Relaxed surfaces of MoO3 (P212121)

Miller indices refer to the conventional cell with roughly a = 7.2 Å, b = 7.3 Å, c = 10.3 Å. A slab's termination, or an adsorbate's site, needn't be the most stable one. Unless it was free, the lattice is the bulk crystal's, which may come from another functional.

A (110) slab with H added as an adsorbate (1 H, 16 Mo and 48 O atoms, net moment 1 μB), relaxed in r2SCAN with the first 20 atoms held:
65
Lattice="10.2956 0 0 0 10.3077 0 0 0 25.0874" pbc="T T F"
O 8.293 8.893 5.811
O 6.438 6.992 6.035
O 5.022 0.158 6.138
O 8.944 3.637 6.24
O 2.97 2.088 6.362
O 9.07 6.342 6.683
Mo 7.662 7.773 6.885
O 1.158 4.122 7.285
Mo 9.656 4.746 7.271
Mo 2.364 2.787 7.76
Mo 5.236 10.225 7.78
O 6.52 8.972 7.994
O 9.052 8.289 8.547
O 5.677 1.447 8.587
O 0.657 6.433 8.611
O 3.664 9.779 8.581
O 1.701 1.507 8.745
O 3.763 3.41 8.728
O 8.91 4.451 8.837
O 7.094 6.467 8.758
O 6.438 3.958 9.515
O 1.221 9.07 9.456
Mo 0.004 7.675 9.585
Mo 5.086 2.863 10.072
Mo 7.571 5.483 10.076
Mo 2.604 10.294 10.152
O 3.761 1.303 10.471
O 9.034 6.501 10.564
O 1.222 0.655 11.349
O 6.49 1.963 11.306
O 1.303 7.072 11.295
O 3.134 9.084 11.296
O 9.62 9.076 11.299
O 4.53 3.779 11.424
O 8.391 3.869 11.433
O 6.435 5.797 11.4
O 3.904 6.4 12.053
O 8.988 1.32 12.278
Mo 7.717 2.61 12.398
Mo 2.494 7.402 12.523
Mo 0.036 10.114 12.465
Mo 5.264 5.218 13.058
O 1.24 9.029 13.151
O 6.479 3.844 13.299
O 3.836 8.533 13.777
O 2.006 6.518 13.93
O 6.973 1.194 14.034
O 5.856 6.526 13.985
O 8.998 9.594 13.994
O 0.671 1.3 14.082
O 9.004 3.21 14.142
O 3.958 4.684 14.088
O 1.421 3.989 14.775
Mo 0.184 2.73 14.925
Mo 7.642 10.191 14.963
Mo 4.603 8.268 15.322
O 6.414 8.845 15.338
Mo 2.64 5.274 15.773
O 4.031 6.677 15.963
O 3.905 9.396 16.346
O 8.273 0.529 16.413
O 10.172 2.361 16.692
O 1.413 6.018 16.655
O 3.289 4.137 16.825
H 9.481 1.683 16.891

A (110) slab with H added as an adsorbate (1 H, 16 Mo and 48 O atoms, net moment 1 μB), relaxed in r2SCAN with the first 20 atoms held:
65
Lattice="10.2956 0 0 0 10.3077 0 0 0 25.0874" pbc="T T F"
O 8.293 8.893 5.811
O 6.438 6.992 6.035
O 5.022 0.158 6.138
O 8.944 3.637 6.24
O 2.97 2.088 6.362
O 9.07 6.342 6.683
Mo 7.662 7.773 6.885
O 1.158 4.122 7.285
Mo 9.656 4.746 7.271
Mo 2.364 2.787 7.76
Mo 5.236 10.225 7.78
O 6.52 8.972 7.994
O 9.052 8.289 8.547
O 5.677 1.447 8.587
O 0.657 6.433 8.611
O 3.664 9.779 8.581
O 1.701 1.507 8.745
O 3.763 3.41 8.728
O 8.91 4.451 8.837
O 7.094 6.467 8.758
O 6.431 3.956 9.524
O 1.219 9.07 9.466
Mo 10.292 7.669 9.591
Mo 5.078 2.864 10.086
Mo 7.56 5.483 10.08
Mo 2.614 10.277 10.143
O 3.762 1.298 10.476
O 9.029 6.502 10.566
O 1.223 0.668 11.345
O 6.46 1.975 11.343
O 1.28 7.073 11.31
O 3.127 9.08 11.304
O 9.614 9.1 11.304
O 4.509 3.796 11.424
O 8.395 3.859 11.409
O 6.428 5.801 11.402
O 3.875 6.401 12.077
O 8.933 1.288 12.282
Mo 7.722 2.633 12.407
Mo 0.053 10.15 12.452
Mo 2.457 7.397 12.554
Mo 5.223 5.213 13.068
O 1.224 9.031 13.157
O 6.452 3.844 13.295
O 3.798 8.522 13.811
O 1.965 6.499 13.946
O 0.604 1.259 14.046
O 5.818 6.528 13.996
O 8.945 9.534 14.014
O 6.944 1.106 14.105
O 8.924 3.197 14.104
O 3.934 4.668 14.106
Mo 0.11 2.695 14.918
O 1.385 3.966 14.857
Mo 7.638 10.122 15.003
Mo 4.593 8.212 15.334
O 6.441 8.785 15.362
Mo 2.581 5.22 15.811
O 3.991 6.647 15.963
O 3.955 9.351 16.388
O 8.311 0.461 16.523
O 9.984 2.22 16.54
H 9.051 1.244 16.652
O 1.407 6.016 16.716
O 3.284 4.135 16.879

A (110) slab (16 Mo and 48 O atoms), relaxed in r2SCAN with the first 20 atoms held:
64
Lattice="10.2956 0 0 0 10.3077 0 0 0 25.0874" pbc="T T F"
O 8.293 8.893 5.811
O 6.438 6.992 6.035
O 5.022 0.158 6.138
O 8.944 3.637 6.24
O 2.97 2.088 6.362
O 9.07 6.342 6.683
Mo 7.662 7.773 6.885
O 1.158 4.122 7.285
Mo 9.656 4.746 7.271
Mo 2.364 2.787 7.76
Mo 5.236 10.225 7.78
O 6.52 8.972 7.994
O 9.052 8.289 8.547
O 5.677 1.447 8.587
O 0.657 6.433 8.611
O 3.664 9.779 8.581
O 1.701 1.507 8.745
O 3.763 3.41 8.728
O 8.91 4.451 8.837
O 7.094 6.467 8.758
O 1.257 9.098 9.367
O 6.383 3.952 9.451
Mo 0.063 7.736 9.55
Mo 5.154 2.873 10.043
Mo 7.651 5.558 10.104
Mo 2.595 0.016 10.202
O 3.771 1.321 10.464
O 9.051 6.547 10.603
O 6.392 1.983 11.222
O 1.32 7.099 11.204
O 9.674 9.076 11.243
O 1.25 0.612 11.344
O 4.523 3.83 11.339
O 8.31 3.832 11.317
O 3.168 9.069 11.255
O 6.465 5.802 11.372
O 3.905 6.351 11.98
O 8.917 1.274 12.097
Mo 7.737 2.573 12.365
Mo 2.508 7.35 12.471
Mo 0.018 10.037 12.533
Mo 5.209 5.161 13.03
O 1.246 8.952 13.116
O 6.403 3.798 13.21
O 3.773 8.455 13.737
O 6.845 1.079 13.815
O 1.951 6.444 13.819
O 8.937 9.517 13.865
O 0.552 1.167 13.962
O 8.808 3.113 13.992
O 3.903 4.609 14.034
O 5.805 6.464 13.971
O 1.355 3.956 14.582
Mo 0.09 2.684 14.784
Mo 7.516 10.124 14.816
Mo 4.527 8.152 15.296
O 6.329 8.769 15.276
Mo 2.507 5.144 15.692
O 3.923 6.565 15.892
O 8.088 0.53 16.22
O 3.833 9.27 16.331
O 10.176 2.419 16.424
O 1.289 5.931 16.544
O 3.13 4.016 16.763
